Relaxed structures from a DFT study of Al at the Σ7 (111) twist grain boundary in fcc Cu

They can include metastable forms and reference structures, such as a clean host or a free molecule. Learned potentials proposed many of the starting structures, and made any amorphous part.

A periodic cell (AlCu272), relaxed in r2SCAN with the first 42 atoms held:
273
Lattice="10.0342 5.7932 0 -10.0342 5.7932 0 0.9193 1.8469 27.0566" pbc="T T T"
Cu -2.649 2.04 0.041
Cu -4.966 2.892 0.038
Cu 1.723 2.892 0.038
Cu -0.711 3.716 0.015
Cu 5.978 3.716 0.015
Cu -7.898 6.226 0.034
Cu -1.209 6.226 0.034
Cu 5.481 6.226 0.034
Cu -5.994 7.833 0.041
Cu 0.696 7.833 0.041
Cu -1.621 8.685 0.038
Cu 2.634 9.509 0.015
Cu -0.296 1.278 0.087
Cu -3.052 4.601 0.088
Cu 3.637 4.601 0.088
Cu -5.489 5.315 0.107
Cu 1.201 5.315 0.107
Cu 7.89 5.315 0.107
Cu -3.64 7.071 0.087
Cu 3.049 7.071 0.087
Cu 0.293 10.394 0.088
Cu 1.228 2.668 24.914
Cu -2.705 5.989 24.91
Cu 3.984 5.988 24.91
Cu -4.551 7.746 24.891
Cu 2.138 7.746 24.891
Cu 8.828 7.746 24.891
Cu -2.117 8.461 24.914
Cu 4.572 8.461 24.914
Cu 0.64 11.782 24.91
Cu 3.565 3.552 24.982
Cu -0.69 4.374 24.962
Cu -5.063 5.232 24.956
Cu 1.626 5.232 24.956
Cu -6.964 6.836 24.963
Cu -0.274 6.836 24.963
Cu 6.415 6.836 24.963
Cu 0.22 9.345 24.982
Cu 6.91 9.345 24.982
Cu -4.034 10.167 24.962
Cu 2.655 10.167 24.962
Cu -1.718 11.024 24.956
Cu 2.634 1.791 2.119
Cu 0.251 2.636 2.11
Cu -2.138 3.44 2.109
Cu 4.553 3.44 2.108
Cu -4.52 4.27 2.135
Cu 2.169 4.27 2.135
Cu -6.938 5.102 2.115
Cu -0.249 5.102 2.115
Cu 6.441 5.102 2.116
Cu -9.314 5.947 2.129
Cu -2.625 5.947 2.13
Cu 4.065 5.947 2.13
Cu -5.02 6.755 2.132
Cu 1.669 6.754 2.133
Cu 8.358 6.755 2.133
Cu -0.71 7.584 2.12
Cu 5.979 7.584 2.121
Cu -3.092 8.43 2.111
Cu 3.597 8.429 2.111
Cu 1.208 9.232 2.108
Cu -1.175 10.063 2.134
Cu 1.201 1.525 4.18
Cu -1.186 2.348 4.18
Cu -3.573 3.171 4.186
Cu 3.118 3.172 4.183
Cu -5.966 4.005 4.182
Cu 0.723 4.005 4.181
Cu -1.67 4.83 4.18
Cu 5.021 4.829 4.181
Cu -4.054 5.659 4.189
Cu 2.635 5.658 4.191
Cu 9.324 5.658 4.189
Cu -6.447 6.483 4.183
Cu 0.242 6.482 4.185
Cu 6.932 6.483 4.186
Cu -2.143 7.319 4.183
Cu 4.546 7.318 4.184
Cu -4.529 8.142 4.18
Cu 2.16 8.14 4.181
Cu -0.227 8.964 4.184
Cu -2.621 9.799 4.184
Cu 1.676 10.621 4.178
Cu -0.233 1.248 6.242
Cu -2.621 2.072 6.249
Cu 1.678 2.902 6.243
Cu -0.714 3.732 6.242
Cu -3.102 4.556 6.247
Cu 3.589 4.554 6.247
Cu -5.488 5.384 6.246
Cu 1.2 5.384 6.249
Cu -7.879 6.211 6.238
Cu -1.19 6.213 6.244
Cu 5.5 6.211 6.246
Cu -3.576 7.042 6.244
Cu 3.112 7.04 6.248
Cu -5.965 7.866 6.244
Cu 0.724 7.864 6.248
Cu -1.665 8.695 6.247
Cu 5.022 8.694 6.248
Cu -4.056 9.524 6.246
Cu 2.632 9.522 6.243
Cu 0.244 10.347 6.244
Cu 7.891 5.384 6.25
Cu 0.235 2.635 8.3
Cu -2.15 3.456 8.312
Cu 4.542 3.454 8.312
Cu -4.536 4.278 8.311
Cu 2.154 4.278 8.31
Cu -6.92 5.112 8.301
Cu -0.233 5.114 8.308
Cu 6.459 5.113 8.31
Cu -2.623 5.939 8.305
Cu 4.065 5.936 8.304
Cu -5.006 6.768 8.307
Cu 1.68 6.766 8.314
Cu 8.37 6.767 8.313
Cu -7.401 7.591 8.302
Cu -0.711 7.591 8.313
Cu 5.977 7.59 8.313
Cu -3.103 8.425 8.309
Cu 3.583 8.423 8.31
Cu 1.196 9.246 8.309
Cu -1.189 10.071 8.311
Cu 0.72 11.731 8.294
Cu 1.181 1.54 10.336
Cu 1.688 10.634 10.347
Cu -1.2 2.366 10.38
Cu -3.587 3.166 10.384
Cu 3.104 3.165 10.381
Cu 0.717 4.013 10.37
Cu -1.661 4.843 10.363
Cu 5.032 4.84 10.362
Cu -4.054 5.649 10.364
Cu 2.635 5.648 10.364
Cu -6.422 6.495 10.36
Cu 0.258 6.493 10.381
Cu 6.95 6.492 10.382
Cu -2.155 7.327 10.363
Cu 4.53 7.323 10.361
Cu -4.537 8.157 10.381
Cu 2.146 8.157 10.385
Cu -0.238 8.962 10.388
Cu -2.621 9.804 10.376
Cu 4.064 9.803 10.376
Cu -0.708 11.442 10.361
Cu -7.876 6.301 12.34
Cu 1.633 2.919 12.446
Cu -3.044 4.524 12.41
Cu 3.653 4.53 12.407
Cu -1.191 6.277 12.397
Cu 5.502 6.277 12.394
Cu -3.625 6.995 12.403
Cu 3.059 7.001 12.402
Cu 9.754 7.001 12.391
Cu 0.317 10.33 12.41
Cu -0.694 3.759 12.456
Cu -5.476 5.364 12.46
Cu 1.218 5.36 12.459
Cu 7.914 5.358 12.463
Cu -5.962 7.879 12.474
Cu 0.718 7.869 12.481
Cu 7.412 7.871 12.48
Cu -1.704 8.703 12.461
Cu 4.98 8.697 12.455
Cu -4.032 9.551 12.453
Cu 2.655 9.557 12.46
Cu 0.255 1.614 14.646
Cu 2.627 2.372 14.587
Cu -1.741 3.229 14.59
Cu 0.69 4.052 14.57
Cu -3.654 4.926 14.649
Cu 3.026 4.923 14.642
Cu -5.486 6.569 14.592
Cu 1.182 6.551 14.594
Cu 7.868 6.562 14.591
Cu -0.719 8.15 14.602
Cu 5.976 8.155 14.596
Cu -5.081 9.026 14.587
Cu 1.606 8.99 14.594
Cu -2.661 9.845 14.57
Cu 4.059 9.828 14.575
Cu -0.34 10.702 14.645
Al 2.115 11.424 14.613
Cu -1.231 5.645 14.66
Cu 5.458 5.646 14.656
Cu -3.071 7.405 14.652
Cu 3.618 7.391 14.65
Cu -0.268 2.977 16.671
Cu 2.118 3.779 16.667
Cu -2.183 4.605 16.697
Cu 4.5 4.61 16.691
Cu -6.454 5.439 16.671
Cu 0.228 5.441 16.676
Cu 6.919 5.438 16.67
Cu -4.08 6.281 16.693
Cu 2.605 6.283 16.688
Cu 9.293 6.281 16.688
Cu -8.377 7.094 16.69
Cu -1.69 7.087 16.697
Cu 5.006 7.092 16.692
Cu -5.995 7.928 16.677
Cu 0.689 7.917 16.685
Cu 7.387 7.922 16.678
Cu -3.618 8.766 16.67
Cu 3.078 8.763 16.673
Cu -1.232 9.561 16.674
Cu 5.473 9.567 16.674
Cu 1.153 10.394 16.693
Cu 1.17 2.694 18.743
Cu 3.555 3.517 18.747
Cu -0.737 4.349 18.747
Cu 5.949 4.348 18.742
Cu -5.035 5.172 18.746
Cu 1.653 5.176 18.743
Cu 4.039 6.003 18.75
Cu -6.949 6.827 18.747
Cu 6.432 6.827 18.746
Cu -4.565 7.66 18.744
Cu 2.126 7.663 18.745
Cu 8.82 7.661 18.743
Cu -2.179 8.483 18.745
Cu 4.514 8.486 18.743
Cu 2.605 10.143 18.746
Cu -1.691 10.966 18.742
Cu -3.13 3.514 18.751
Cu -2.651 5.999 18.755
Cu -0.262 6.826 18.752
Cu 0.209 9.308 18.752
Cu 0.695 11.794 18.752
Cu -1.696 3.249 20.813
Cu 0.698 4.083 20.809
Cu -3.605 4.903 20.817
Cu 3.085 4.905 20.814
Cu -1.219 5.728 20.815
Cu 5.471 5.729 20.811
Cu -5.521 6.563 20.809
Cu 1.168 6.564 20.81
Cu 7.859 6.564 20.808
Cu -3.131 7.388 20.806
Cu 3.559 7.389 20.805
Cu 10.25 7.389 20.806
Cu -7.433 8.216 20.813
Cu -0.746 8.217 20.816
Cu 5.945 8.216 20.814
Cu -5.042 9.042 20.811
Cu 1.648 9.043 20.813
Cu -2.648 9.876 20.807
Cu 4.041 9.875 20.809
Cu -0.26 10.699 20.816
Cu 2.127 11.522 20.816
Cu -0.246 2.992 22.862
Cu 2.135 3.821 22.888
Cu -2.165 4.624 22.887
Cu 4.525 4.625 22.886
Cu 0.217 5.47 22.877
Cu 6.906 5.47 22.876
Cu -4.092 6.299 22.864
Cu 2.597 6.299 22.864
Cu -8.386 7.108 22.869
Cu -1.697 7.108 22.869
Cu 4.992 7.108 22.868
Cu -6.009 7.952 22.881
Cu 0.679 7.952 22.882
Cu 7.369 7.952 22.881
Cu -3.592 8.785 22.861
Cu 3.097 8.784 22.862
Cu -1.21 9.615 22.888
Cu 5.479 9.614 22.889
Cu 1.18 10.418 22.887
Cu 3.562 11.262 22.878
Cu -0.747 12.093 22.864

A periodic cell (AlCu272), relaxed in r2SCAN with the first 42 atoms held:
273
Lattice="10.0342 5.7932 0 -10.0342 5.7932 0 0.9193 1.8469 27.0566" pbc="T T T"
Cu -2.649 2.04 0.041
Cu -4.966 2.892 0.038
Cu 1.723 2.892 0.038
Cu -0.711 3.716 0.015
Cu 5.978 3.716 0.015
Cu -7.898 6.226 0.034
Cu -1.209 6.226 0.034
Cu 5.481 6.226 0.034
Cu -5.994 7.833 0.041
Cu 0.696 7.833 0.041
Cu -1.621 8.685 0.038
Cu 2.634 9.509 0.015
Cu -0.296 1.278 0.087
Cu -3.052 4.601 0.088
Cu 3.637 4.601 0.088
Cu -5.489 5.315 0.107
Cu 1.201 5.315 0.107
Cu 7.89 5.315 0.107
Cu -3.64 7.071 0.087
Cu 3.049 7.071 0.087
Cu 0.293 10.394 0.088
Cu 1.228 2.668 24.914
Cu -2.705 5.989 24.91
Cu 3.984 5.988 24.91
Cu -4.551 7.746 24.891
Cu 2.138 7.746 24.891
Cu 8.828 7.746 24.891
Cu -2.117 8.461 24.914
Cu 4.572 8.461 24.914
Cu 0.64 11.782 24.91
Cu 3.565 3.552 24.982
Cu -0.69 4.374 24.962
Cu -5.063 5.232 24.956
Cu 1.626 5.232 24.956
Cu -6.964 6.836 24.963
Cu -0.274 6.836 24.963
Cu 6.415 6.836 24.963
Cu 0.22 9.345 24.982
Cu 6.91 9.345 24.982
Cu -4.034 10.167 24.962
Cu 2.655 10.167 24.962
Cu -1.718 11.024 24.956
Cu 2.634 1.784 2.119
Cu 0.252 2.63 2.111
Cu -2.137 3.433 2.108
Cu 4.553 3.433 2.109
Cu -4.52 4.264 2.133
Cu 2.17 4.263 2.134
Cu -6.939 5.095 2.114
Cu -0.248 5.095 2.115
Cu 6.441 5.095 2.116
Cu -9.314 5.94 2.13
Cu -2.624 5.941 2.13
Cu 4.066 5.94 2.13
Cu -5.02 6.749 2.133
Cu 1.67 6.748 2.133
Cu 8.359 6.748 2.134
Cu -0.71 7.578 2.12
Cu 5.98 7.577 2.119
Cu -3.093 8.423 2.112
Cu 3.597 8.422 2.11
Cu 1.207 9.226 2.108
Cu -1.175 10.056 2.135
Cu 1.2 1.512 4.181
Cu -1.185 2.335 4.18
Cu -3.571 3.159 4.182
Cu 3.118 3.157 4.184
Cu -5.965 3.992 4.178
Cu 0.724 3.992 4.182
Cu -1.667 4.817 4.178
Cu 5.021 4.815 4.181
Cu -4.054 5.646 4.188
Cu 2.636 5.643 4.188
Cu 9.325 5.644 4.191
Cu -6.447 6.469 4.183
Cu 0.244 6.47 4.185
Cu 6.933 6.47 4.187
Cu -2.142 7.306 4.184
Cu 4.547 7.304 4.182
Cu -4.529 8.128 4.182
Cu 2.161 8.127 4.179
Cu -0.227 8.951 4.187
Cu -2.621 9.785 4.185
Cu 1.676 10.608 4.179
Cu -0.234 1.23 6.246
Cu 1.678 2.881 6.244
Cu -0.71 3.712 6.243
Cu -3.096 4.537 6.242
Cu 3.59 4.532 6.246
Cu -5.488 5.365 6.244
Cu 1.204 5.364 6.247
Cu -7.881 6.194 6.24
Cu -1.185 6.194 6.244
Cu 5.5 6.191 6.245
Cu -3.575 7.022 6.247
Cu 3.113 7.018 6.242
Cu -5.966 7.844 6.248
Cu 0.728 7.846 6.249
Cu 7.413 7.848 6.248
Cu 5.024 8.676 6.242
Cu -4.056 9.503 6.248
Cu 2.635 9.504 6.24
Cu 0.246 10.329 6.248
Cu 7.891 5.365 6.253
Cu -1.665 8.676 6.25
Cu 0.238 2.608 8.307
Cu -2.143 3.43 8.311
Cu 4.542 3.426 8.315
Cu 2.155 4.25 8.309
Cu -4.526 4.254 8.301
Cu -6.926 5.094 8.299
Cu -0.228 5.088 8.307
Cu 6.458 5.086 8.313
Cu -2.617 5.914 8.303
Cu 4.064 5.905 8.303
Cu -5.006 6.745 8.312
Cu 1.68 6.737 8.313
Cu 8.369 6.743 8.316
Cu -7.404 7.569 8.309
Cu -0.709 7.567 8.313
Cu 5.98 7.561 8.31
Cu -3.103 8.399 8.313
Cu 3.582 8.39 8.3
Cu 1.194 9.222 8.313
Cu -1.19 10.048 8.315
Cu 0.718 11.71 8.303
Cu 1.184 1.504 10.359
Cu -1.193 2.328 10.387
Cu -3.573 3.128 10.387
Cu 3.102 3.14 10.385
Cu 0.72 3.98 10.374
Cu -1.657 4.807 10.361
Cu 5.03 4.803 10.364
Cu -4.042 5.625 10.366
Cu 2.632 5.614 10.364
Cu -6.432 6.478 10.381
Cu 0.255 6.459 10.379
Cu 6.95 6.459 10.384
Cu -2.155 7.297 10.362
Cu 4.532 7.277 10.362
Cu -4.54 8.127 10.392
Cu 2.136 8.115 10.391
Cu -0.246 8.928 10.389
Cu -2.625 9.773 10.381
Al 4.065 9.773 10.383
Cu 1.671 10.609 10.364
Cu -0.714 11.411 10.367
Cu -3.037 4.485 12.418
Cu 3.648 4.488 12.413
Cu -7.88 6.245 12.392
Cu -1.192 6.237 12.386
Cu 5.505 6.234 12.39
Cu 3.06 6.948 12.415
Cu -3.624 6.959 12.412
Cu 9.756 6.952 12.408
Cu 0.298 10.277 12.416
Cu 1.63 2.874 12.457
Cu -0.688 3.717 12.454
Cu -5.466 5.339 12.483
Cu 1.214 5.333 12.462
Cu 7.911 5.33 12.469
Cu -5.968 7.848 12.486
Cu 0.713 7.842 12.485
Cu 7.411 7.838 12.486
Cu -1.721 8.663 12.463
Cu 4.974 8.654 12.477
Cu -4.032 9.518 12.461
Cu 2.648 9.516 12.474
Cu 0.27 1.643 14.645
Cu 2.631 2.397 14.601
Cu -1.742 3.255 14.592
Cu 0.691 4.076 14.571
Cu -3.662 4.962 14.64
Cu 3.03 4.961 14.638
Cu -5.506 6.587 14.603
Cu 1.185 6.581 14.593
Cu 7.877 6.581 14.596
Cu -3.079 7.437 14.649
Cu 3.615 7.439 14.649
Cu -0.715 8.187 14.604
Cu 5.981 8.189 14.613
Cu 1.597 9.044 14.604
Cu -5.089 9.051 14.594
Cu -2.654 9.87 14.576
Cu 4.037 9.87 14.585
Cu -0.314 10.752 14.641
Cu -1.23 5.678 14.665
Cu 5.46 5.681 14.67
Cu 2.116 11.467 14.668
Cu -0.269 2.998 16.67
Cu 2.12 3.802 16.667
Cu -2.188 4.63 16.694
Cu 4.501 4.632 16.695
Cu -6.46 5.464 16.681
Cu 0.23 5.462 16.674
Cu 6.92 5.463 16.677
Cu -4.083 6.307 16.691
Cu 2.607 6.307 16.688
Cu 9.298 6.307 16.689
Cu -8.377 7.117 16.693
Cu -1.689 7.116 16.694
Cu 5.002 7.118 16.697
Cu -5.996 7.948 16.683
Cu 0.693 7.943 16.683
Cu 7.387 7.945 16.683
Cu -3.615 8.792 16.673
Cu 3.075 8.791 16.677
Cu -1.224 9.594 16.669
Cu 5.466 9.595 16.673
Cu 1.158 10.423 16.698
Cu 1.171 2.712 18.741
Cu 3.557 3.535 18.749
Cu -0.738 4.367 18.745
Cu 5.951 4.367 18.746
Cu -5.035 5.193 18.747
Cu 1.654 5.193 18.742
Cu -6.948 6.846 18.75
Cu -0.259 6.845 18.748
Cu 6.431 6.846 18.749
Cu -4.562 7.68 18.745
Cu 2.128 7.679 18.746
Cu 8.819 7.68 18.745
Cu -2.175 8.505 18.742
Cu 4.515 8.505 18.745
Cu 0.213 9.327 18.75
Cu 2.607 10.16 18.749
Cu -1.69 10.986 18.744
Cu -3.131 3.534 18.75
Cu -2.65 6.019 18.752
Cu 4.039 6.02 18.752
Cu 0.696 11.813 18.752
Cu -1.696 3.261 20.812
Cu 0.698 4.095 20.808
Cu -3.604 4.917 20.817
Cu 3.085 4.918 20.815
Cu -1.218 5.741 20.813
Cu 5.472 5.742 20.813
Cu -5.521 6.577 20.81
Cu 1.169 6.576 20.809
Cu 7.859 6.577 20.809
Cu -3.13 7.402 20.806
Cu 3.56 7.402 20.806
Cu 10.25 7.402 20.805
Cu -7.434 8.23 20.814
Cu -0.744 8.229 20.814
Cu 5.946 8.229 20.815
Cu -5.041 9.055 20.812
Cu 1.648 9.055 20.813
Cu -2.647 9.888 20.809
Cu 4.043 9.888 20.811
Cu -0.259 10.71 20.815
Cu 2.127 11.535 20.814
Cu -0.246 2.998 22.862
Cu 2.135 3.828 22.888
Cu -2.164 4.631 22.886
Cu 4.525 4.631 22.886
Cu 0.217 5.476 22.877
Cu 6.906 5.476 22.877
Cu -4.092 6.306 22.864
Cu 2.597 6.306 22.864
Cu -8.386 7.115 22.868
Cu -1.697 7.114 22.868
Cu 4.993 7.114 22.868
Cu -6.01 7.959 22.882
Cu 0.68 7.959 22.882
Cu 7.37 7.958 22.882
Cu -3.592 8.791 22.862
Cu 3.098 8.791 22.863
Cu -1.21 9.621 22.888
Cu 5.48 9.621 22.889
Cu 1.18 10.424 22.886
Cu 3.562 11.27 22.878
Cu -0.747 12.099 22.864

A periodic cell (AlCu272), relaxed in r2SCAN with the first 42 atoms held:
273
Lattice="10.0342 5.7932 0 -10.0342 5.7932 0 0.9193 1.8469 27.0566" pbc="T T T"
Cu -2.649 2.04 0.041
Cu -4.966 2.892 0.038
Cu 1.723 2.892 0.038
Cu -0.711 3.716 0.015
Cu 5.978 3.716 0.015
Cu -7.898 6.226 0.034
Cu -1.209 6.226 0.034
Cu 5.481 6.226 0.034
Cu -5.994 7.833 0.041
Cu 0.696 7.833 0.041
Cu -1.621 8.685 0.038
Cu 2.634 9.509 0.015
Cu -0.296 1.278 0.087
Cu -3.052 4.601 0.088
Cu 3.637 4.601 0.088
Cu -5.489 5.315 0.107
Cu 1.201 5.315 0.107
Cu 7.89 5.315 0.107
Cu -3.64 7.071 0.087
Cu 3.049 7.071 0.087
Cu 0.293 10.394 0.088
Cu 1.228 2.668 24.914
Cu -2.705 5.989 24.91
Cu 3.984 5.988 24.91
Cu -4.551 7.746 24.891
Cu 2.138 7.746 24.891
Cu 8.828 7.746 24.891
Cu -2.117 8.461 24.914
Cu 4.572 8.461 24.914
Cu 0.64 11.782 24.91
Cu 3.565 3.552 24.982
Cu -0.69 4.374 24.962
Cu -5.063 5.232 24.956
Cu 1.626 5.232 24.956
Cu -6.964 6.836 24.963
Cu -0.274 6.836 24.963
Cu 6.415 6.836 24.963
Cu 0.22 9.345 24.982
Cu 6.91 9.345 24.982
Cu -4.034 10.167 24.962
Cu 2.655 10.167 24.962
Cu -1.718 11.024 24.956
Cu 2.631 1.786 2.12
Cu 0.248 2.632 2.112
Cu -2.14 3.435 2.108
Cu 4.549 3.435 2.109
Cu -4.523 4.265 2.135
Cu 2.166 4.265 2.135
Cu -6.941 5.098 2.115
Cu -0.252 5.097 2.115
Cu 6.437 5.097 2.114
Cu -9.318 5.943 2.13
Cu -2.628 5.942 2.13
Cu 4.061 5.942 2.13
Cu -5.023 6.75 2.133
Cu 1.666 6.75 2.133
Cu 8.355 6.75 2.133
Cu -0.714 7.58 2.119
Cu 5.975 7.58 2.119
Cu -3.097 8.425 2.111
Cu 3.593 8.425 2.111
Cu 1.204 9.229 2.108
Cu -1.179 10.059 2.134
Cu 1.195 1.516 4.184
Cu -1.191 2.339 4.182
Cu -3.578 3.162 4.184
Cu 3.111 3.162 4.185
Cu -5.973 3.997 4.182
Cu 0.717 3.996 4.183
Cu -1.675 4.819 4.179
Cu 5.014 4.819 4.18
Cu -4.06 5.649 4.19
Cu 2.629 5.649 4.19
Cu 9.318 5.649 4.189
Cu -6.453 6.474 4.186
Cu 0.236 6.474 4.184
Cu 6.925 6.474 4.184
Cu -2.15 7.309 4.182
Cu 4.539 7.31 4.182
Cu -4.536 8.132 4.181
Cu 2.153 8.133 4.179
Cu -0.234 8.956 4.183
Cu -2.628 9.79 4.181
Cu 1.67 10.614 4.18
Cu -0.242 1.234 6.247
Cu 1.668 2.888 6.247
Cu -0.721 3.716 6.246
Cu -3.109 4.54 6.246
Cu 3.579 4.541 6.247
Cu -5.498 5.371 6.249
Cu 1.191 5.371 6.249
Cu 7.88 5.371 6.247
Cu -7.888 6.199 6.245
Cu -1.199 6.196 6.242
Cu 5.489 6.199 6.242
Cu -3.587 7.027 6.246
Cu 3.102 7.028 6.245
Cu -5.976 7.852 6.249
Cu 0.714 7.852 6.245
Cu 7.404 7.851 6.248
Cu -1.676 8.681 6.243
Cu 5.013 8.682 6.245
Cu -4.066 9.51 6.244
Cu 2.623 9.511 6.244
Cu 0.235 10.335 6.245
Cu 0.227 2.612 8.31
Cu -2.16 3.435 8.314
Cu 4.529 3.437 8.312
Cu -4.546 4.26 8.31
Cu 2.142 4.26 8.31
Cu -6.933 5.096 8.309
Cu -0.243 5.094 8.308
Cu 6.443 5.098 8.304
Cu -2.636 5.918 8.301
Cu 4.052 5.922 8.302
Cu -5.022 6.749 8.314
Cu 8.357 6.749 8.314
Cu 1.667 6.75 8.311
Cu -7.414 7.573 8.312
Cu -0.725 7.571 8.303
Cu 5.965 7.574 8.309
Cu -3.118 8.406 8.305
Cu 3.572 8.408 8.306
Cu 1.184 9.23 8.308
Cu -1.203 10.054 8.305
Cu 0.708 11.713 8.304
Cu 1.17 1.508 10.361
Cu -1.211 2.34 10.388
Cu -3.6 3.146 10.384
Cu 3.088 3.144 10.383
Cu 0.707 3.987 10.375
Cu -1.672 4.819 10.362
Cu 5.012 4.823 10.359
Cu -4.068 5.627 10.363
Cu 2.619 5.63 10.363
Cu -6.446 6.472 10.382
Cu 0.244 6.471 10.375
Cu 6.931 6.476 10.375
Cu -2.174 7.301 10.35
Cu 4.517 7.307 10.359
Cu -4.556 8.136 10.383
Cu 2.136 8.136 10.38
Cu -0.257 8.936 10.371
Cu -2.644 9.788 10.361
Cu 4.054 9.785 10.373
Cu 1.669 10.61 10.361
Cu -0.726 11.419 10.364
Cu -3.053 4.502 12.409
Cu 3.628 4.497 12.406
Cu -7.905 6.246 12.389
Cu -1.206 6.258 12.39
Cu 5.48 6.255 12.389
Cu -3.651 6.97 12.402
Cu 3.051 6.97 12.406
Cu 9.732 6.965 12.411
Cu -1.747 8.679 12.426
Cu -4.057 9.533 12.447
Cu 2.647 9.532 12.449
Cu 0.277 10.284 12.407
Cu 1.616 2.876 12.457
Cu -0.7 3.738 12.457
Cu -5.487 5.342 12.461
Cu 1.207 5.337 12.456
Cu 7.88 5.348 12.451
Cu -5.988 7.849 12.48
Cu 0.717 7.85 12.466
Cu 7.394 7.855 12.479
Cu 4.964 8.678 12.46
Cu 0.287 1.636 14.642
Cu 2.642 2.389 14.596
Cu -1.732 3.232 14.592
Cu 0.707 4.065 14.568
Cu -3.648 4.941 14.645
Cu 3.049 4.944 14.644
Cu -5.491 6.575 14.589
Cu 1.214 6.568 14.586
Cu 7.887 6.575 14.588
Cu -3.075 7.414 14.642
Cu 3.632 7.422 14.644
Al -0.703 8.182 14.573
Cu 5.984 8.178 14.599
Cu -5.076 9.035 14.588
Cu 1.633 9.04 14.594
Cu -2.645 9.866 14.56
Cu 4.052 9.861 14.571
Cu -0.29 10.765 14.645
Cu -1.218 5.643 14.662
Cu 5.474 5.666 14.662
Cu 2.14 11.466 14.664
Cu -0.26 2.994 16.668
Cu 2.132 3.795 16.666
Cu -2.181 4.619 16.698
Cu 4.518 4.621 16.693
Cu -6.448 5.454 16.674
Cu 0.243 5.455 16.674
Cu 6.933 5.459 16.673
Cu -4.075 6.296 16.689
Cu 2.625 6.298 16.689
Cu 9.307 6.309 16.69
Cu -8.366 7.112 16.691
Cu -1.68 7.103 16.695
Cu 5.016 7.106 16.693
Cu -5.984 7.937 16.675
Cu 0.712 7.938 16.683
Cu 7.393 7.94 16.68
Cu -3.604 8.784 16.668
Cu 3.092 8.781 16.674
Cu -1.212 9.596 16.673
Cu 5.474 9.583 16.671
Cu 1.173 10.421 16.696
Cu 1.177 2.707 18.74
Cu 3.566 3.528 18.746
Cu -0.731 4.364 18.745
Cu 5.963 4.362 18.744
Cu -5.029 5.185 18.744
Cu 1.663 5.188 18.743
Cu -6.94 6.84 18.745
Cu -0.251 6.842 18.75
Cu 6.44 6.841 18.749
Cu -4.553 7.675 18.742
Cu 2.139 7.673 18.747
Cu 8.825 7.678 18.745
Cu -2.165 8.5 18.743
Cu 4.524 8.496 18.745
Cu 2.614 10.153 18.746
Cu -1.682 10.984 18.746
Cu -3.126 3.528 18.752
Cu -2.644 6.014 18.755
Cu 4.05 6.012 18.752
Cu 0.221 9.322 18.751
Cu 0.703 11.809 18.751
Cu -1.691 3.259 20.813
Cu 0.703 4.091 20.808
Cu -3.6 4.914 20.817
Cu 3.091 4.913 20.815
Cu -1.212 5.738 20.814
Cu 5.479 5.738 20.813
Cu -5.515 6.573 20.808
Cu 1.174 6.572 20.81
Cu 7.865 6.574 20.81
Cu -3.124 7.399 20.806
Cu 3.567 7.396 20.807
Cu 10.255 7.399 20.805
Cu -7.428 8.225 20.812
Cu -0.738 8.226 20.818
Cu 5.951 8.225 20.815
Cu 1.654 9.05 20.813
Cu -5.035 9.051 20.81
Cu -2.64 9.884 20.809
Cu 4.048 9.883 20.809
Cu -0.253 10.707 20.816
Cu 2.133 11.531 20.812
Cu -0.244 2.996 22.862
Cu 2.138 3.825 22.888
Cu -2.162 4.629 22.886
Cu 4.528 4.629 22.886
Cu 0.219 5.474 22.877
Cu 6.91 5.475 22.877
Cu -4.089 6.304 22.864
Cu 2.6 6.303 22.864
Cu -8.383 7.113 22.867
Cu -1.694 7.112 22.869
Cu 4.996 7.112 22.869
Cu -6.007 7.957 22.88
Cu 0.683 7.956 22.883
Cu 7.372 7.957 22.882
Cu -3.589 8.79 22.862
Cu 3.101 8.789 22.862
Cu -1.206 9.62 22.89
Cu 5.483 9.619 22.889
Cu 1.184 10.422 22.887
Cu 3.565 11.268 22.876
Cu -0.744 12.097 22.864
